Relaxed structures from a DFT study of CH3C(O)CC(CH3)O adsorbed on Ir(111)

They can include metastable forms and reference structures, such as a clean host or a free molecule. Learned potentials proposed many of the starting structures, and made any amorphous part.

A slab (C5H6Ir96O2), relaxed in rev-vdW-DF2 with the first 64 atoms held:
109
Lattice="10.9144 0 0 -5.4572 9.4522 0 0 0 30" pbc="T T F"
Ir 1.364 0.788 6
Ir 4.093 0.788 6
Ir 6.822 0.788 6
Ir 9.55 0.788 6
Ir 0 3.151 6
Ir 2.729 3.151 6
Ir 5.457 3.151 6
Ir 8.186 3.151 6
Ir -1.364 5.514 6
Ir 1.364 5.514 6
Ir 4.093 5.514 6
Ir 6.822 5.514 6
Ir -2.729 7.877 6
Ir 0 7.877 6
Ir 2.729 7.877 6
Ir 5.457 7.877 6
Ir 0 0 8.228
Ir 2.729 0 8.228
Ir 5.457 0 8.228
Ir 8.186 0 8.228
Ir -1.364 2.363 8.228
Ir 1.364 2.363 8.228
Ir 4.093 2.363 8.228
Ir 6.822 2.363 8.228
Ir -2.729 4.726 8.228
Ir 0 4.726 8.228
Ir 2.729 4.726 8.228
Ir 5.457 4.726 8.228
Ir -4.093 7.089 8.228
Ir -1.364 7.089 8.228
Ir 1.364 7.089 8.228
Ir 4.093 7.089 8.228
Ir 0 1.575 10.456
Ir 2.729 1.575 10.456
Ir 5.457 1.575 10.456
Ir 8.186 1.575 10.456
Ir -1.364 3.938 10.456
Ir 1.364 3.938 10.456
Ir 4.093 3.938 10.456
Ir 6.822 3.938 10.456
Ir -2.729 6.301 10.456
Ir 0 6.301 10.456
Ir 2.729 6.301 10.456
Ir 5.457 6.301 10.456
Ir -4.093 8.665 10.456
Ir -1.364 8.665 10.456
Ir 1.364 8.665 10.456
Ir 4.093 8.665 10.456
Ir 1.364 0.788 12.684
Ir 4.093 0.788 12.684
Ir 6.822 0.788 12.684
Ir 9.55 0.788 12.684
Ir 0 3.151 12.684
Ir 2.729 3.151 12.684
Ir 5.457 3.151 12.684
Ir 8.186 3.151 12.684
Ir -1.364 5.514 12.684
Ir 1.364 5.514 12.684
Ir 4.093 5.514 12.684
Ir 6.822 5.514 12.684
Ir -2.729 7.877 12.684
Ir 0 7.877 12.684
Ir 2.729 7.877 12.684
Ir 5.457 7.877 12.684
Ir 0.006 0.022 14.923
Ir 2.733 0.01 14.911
Ir 8.198 0.002 14.895
Ir -1.352 2.37 14.918
Ir 1.367 2.361 14.928
Ir 4.09 2.357 14.907
Ir 6.828 2.362 14.895
Ir -2.718 4.719 14.909
Ir 0.004 4.711 14.917
Ir 2.713 4.711 14.923
Ir 5.451 4.723 14.893
Ir -4.094 7.094 14.886
Ir -1.36 7.082 14.892
Ir 1.372 7.079 14.893
Ir 4.091 7.091 14.903
Ir 0.005 9.45 14.894
Ir 2.804 1.536 17.11
Ir 5.502 1.565 17.071
Ir 8.184 1.55 17.077
Ir 4.119 3.949 17.075
Ir 6.8 3.937 17.071
Ir -1.418 3.957 17.102
Ir -2.736 6.321 17.065
Ir 0.022 6.317 17.068
Ir 2.734 6.294 17.086
Ir 5.468 6.297 17.078
Ir -4.093 8.636 17.068
Ir -1.334 8.628 17.068
Ir 1.382 8.653 17.079
Ir 4.102 8.663 17.087
Ir 0.012 1.576 17.198
Ir 1.4 3.913 17.2
C 0.701 2.748 18.887
O 2.676 1.446 19.177
O -1.271 4.058 19.162
C 1.571 1.869 19.642
C -0.169 3.632 19.635
H 1.203 0.188 20.871
H 0.191 5.32 20.857
C 1.191 1.284 20.976
C 0.207 4.225 20.966
H 0.199 1.597 21.316
H 1.201 3.917 21.308
H 1.949 1.546 21.73
H -0.548 3.963 21.723

A slab (C5H6Ir96O2), relaxed in rev-vdW-DF2 with the first 64 atoms held:
109
Lattice="10.9144 0 0 -5.4572 9.4522 0 0 0 30" pbc="T T F"
Ir 1.364 0.788 6
Ir 4.093 0.788 6
Ir 6.822 0.788 6
Ir 9.55 0.788 6
Ir 0 3.151 6
Ir 2.729 3.151 6
Ir 5.457 3.151 6
Ir 8.186 3.151 6
Ir -1.364 5.514 6
Ir 1.364 5.514 6
Ir 4.093 5.514 6
Ir 6.822 5.514 6
Ir -2.729 7.877 6
Ir 0 7.877 6
Ir 2.729 7.877 6
Ir 5.457 7.877 6
Ir 0 0 8.228
Ir 2.729 0 8.228
Ir 5.457 0 8.228
Ir 8.186 0 8.228
Ir -1.364 2.363 8.228
Ir 1.364 2.363 8.228
Ir 4.093 2.363 8.228
Ir 6.822 2.363 8.228
Ir -2.729 4.726 8.228
Ir 0 4.726 8.228
Ir 2.729 4.726 8.228
Ir 5.457 4.726 8.228
Ir -4.093 7.089 8.228
Ir -1.364 7.089 8.228
Ir 1.364 7.089 8.228
Ir 4.093 7.089 8.228
Ir 0 1.575 10.456
Ir 2.729 1.575 10.456
Ir 5.457 1.575 10.456
Ir 8.186 1.575 10.456
Ir -1.364 3.938 10.456
Ir 1.364 3.938 10.456
Ir 4.093 3.938 10.456
Ir 6.822 3.938 10.456
Ir -2.729 6.301 10.456
Ir 0 6.301 10.456
Ir 2.729 6.301 10.456
Ir 5.457 6.301 10.456
Ir -4.093 8.665 10.456
Ir -1.364 8.665 10.456
Ir 1.364 8.665 10.456
Ir 4.093 8.665 10.456
Ir 1.364 0.788 12.684
Ir 4.093 0.788 12.684
Ir 6.822 0.788 12.684
Ir 9.55 0.788 12.684
Ir 0 3.151 12.684
Ir 2.729 3.151 12.684
Ir 5.457 3.151 12.684
Ir 8.186 3.151 12.684
Ir -1.364 5.514 12.684
Ir 1.364 5.514 12.684
Ir 4.093 5.514 12.684
Ir 6.822 5.514 12.684
Ir -2.729 7.877 12.684
Ir 0 7.877 12.684
Ir 2.729 7.877 12.684
Ir 5.457 7.877 12.684
Ir 2.727 0.001 14.893
Ir -1.347 2.349 14.92
Ir 1.35 2.351 14.936
Ir 4.085 2.368 14.891
Ir 6.83 2.357 14.895
Ir -2.723 4.719 14.896
Ir 0.009 4.721 14.901
Ir 2.732 4.745 14.936
Ir 5.456 4.727 14.893
Ir -4.087 7.086 14.885
Ir -1.355 7.088 14.896
Ir 1.384 7.081 14.92
Ir 4.101 7.089 14.921
Ir -5.454 9.445 14.92
Ir 0.01 9.448 14.895
Ir 2.751 9.439 14.91
Ir 2.754 1.568 17.077
Ir 5.458 1.575 17.077
Ir 8.154 1.589 17.064
Ir -1.356 3.945 17.081
Ir 1.367 3.937 17.085
Ir 4.112 3.92 17.077
Ir 6.83 3.931 17.08
Ir -2.707 6.289 17.078
Ir -0.001 6.291 17.081
Ir 5.515 6.271 17.064
Ir -4.038 8.63 17.064
Ir -1.354 8.661 17.08
Ir 1.337 8.685 17.064
Ir 4.092 8.665 17.134
Ir 0.001 1.547 17.165
Ir 2.754 6.315 17.165
O -0.148 1.268 19.201
O 2.918 6.584 19.201
C 4.111 8.654 19.173
C 10.202 0.292 19.835
C 3.48 7.562 19.835
C 10.324 0.489 21.326
C 3.362 7.363 21.326
H -0.045 1.423 21.503
H 2.816 6.429 21.503
H 9.338 0.559 21.806
H 4.349 7.291 21.802
H 2.815 8.189 21.802
H 5.416 9.116 21.798

A slab (C5H6Ir96O2), relaxed in rev-vdW-DF2 with the first 64 atoms held:
109
Lattice="10.9144 0 0 -5.4572 9.4522 0 0 0 30" pbc="T T F"
Ir 1.364 0.788 6
Ir 4.093 0.788 6
Ir 6.822 0.788 6
Ir 9.55 0.788 6
Ir 0 3.151 6
Ir 2.729 3.151 6
Ir 5.457 3.151 6
Ir 8.186 3.151 6
Ir -1.364 5.514 6
Ir 1.364 5.514 6
Ir 4.093 5.514 6
Ir 6.822 5.514 6
Ir -2.729 7.877 6
Ir 0 7.877 6
Ir 2.729 7.877 6
Ir 5.457 7.877 6
Ir 0 0 8.228
Ir 2.729 0 8.228
Ir 5.457 0 8.228
Ir 8.186 0 8.228
Ir -1.364 2.363 8.228
Ir 1.364 2.363 8.228
Ir 4.093 2.363 8.228
Ir 6.822 2.363 8.228
Ir -2.729 4.726 8.228
Ir 0 4.726 8.228
Ir 2.729 4.726 8.228
Ir 5.457 4.726 8.228
Ir -4.093 7.089 8.228
Ir -1.364 7.089 8.228
Ir 1.364 7.089 8.228
Ir 4.093 7.089 8.228
Ir 0 1.575 10.456
Ir 2.729 1.575 10.456
Ir 5.457 1.575 10.456
Ir 8.186 1.575 10.456
Ir -1.364 3.938 10.456
Ir 1.364 3.938 10.456
Ir 4.093 3.938 10.456
Ir 6.822 3.938 10.456
Ir -2.729 6.301 10.456
Ir 0 6.301 10.456
Ir 2.729 6.301 10.456
Ir 5.457 6.301 10.456
Ir -4.093 8.665 10.456
Ir -1.364 8.665 10.456
Ir 1.364 8.665 10.456
Ir 4.093 8.665 10.456
Ir 1.364 0.788 12.684
Ir 4.093 0.788 12.684
Ir 6.822 0.788 12.684
Ir 9.55 0.788 12.684
Ir 0 3.151 12.684
Ir 2.729 3.151 12.684
Ir 5.457 3.151 12.684
Ir 8.186 3.151 12.684
Ir -1.364 5.514 12.684
Ir 1.364 5.514 12.684
Ir 4.093 5.514 12.684
Ir 6.822 5.514 12.684
Ir -2.729 7.877 12.684
Ir 0 7.877 12.684
Ir 2.729 7.877 12.684
Ir 5.457 7.877 12.684
Ir 8.187 0.011 14.903
Ir 1.368 2.349 14.896
Ir -1.361 2.361 14.906
Ir 4.101 2.359 14.906
Ir 6.824 2.398 14.947
Ir 0.004 4.724 14.892
Ir 2.735 4.726 14.893
Ir 5.462 4.731 14.906
Ir 8.177 4.718 14.909
Ir -1.355 7.103 14.89
Ir 1.372 7.098 14.893
Ir 4.093 7.098 14.881
Ir 6.822 7.082 14.893
Ir -5.446 9.44 14.9
Ir -2.731 9.433 14.934
Ir -0.01 9.45 14.932
Ir 0.031 1.544 17.085
Ir 2.73 1.582 17.086
Ir 5.473 1.592 17.087
Ir 8.208 1.573 17.088
Ir -1.323 3.921 17.076
Ir 1.375 3.925 17.075
Ir 4.07 3.913 17.075
Ir -2.624 6.289 17.056
Ir 0.055 6.283 17.065
Ir 2.738 6.294 17.068
Ir 5.408 6.289 17.105
Ir 1.398 8.665 17.078
Ir 4.094 8.672 17.072
Ir 6.845 3.97 17.229
Ir -4.104 8.605 17.201
Ir -1.318 8.679 17.17
C -3.536 7.133 18.703
O 6.681 4.806 19.116
C 6.281 6.132 19.059
O -1.589 8.419 19.23
C -2.551 7.677 19.624
H 4.38 5.866 20.049
H 5.027 7.529 20.145
C 5.295 6.463 20.165
H 5.737 6.212 21.143
C -2.593 7.371 21.087
H -2.709 6.287 21.237
H -3.465 7.862 21.546
H -1.678 7.726 21.573
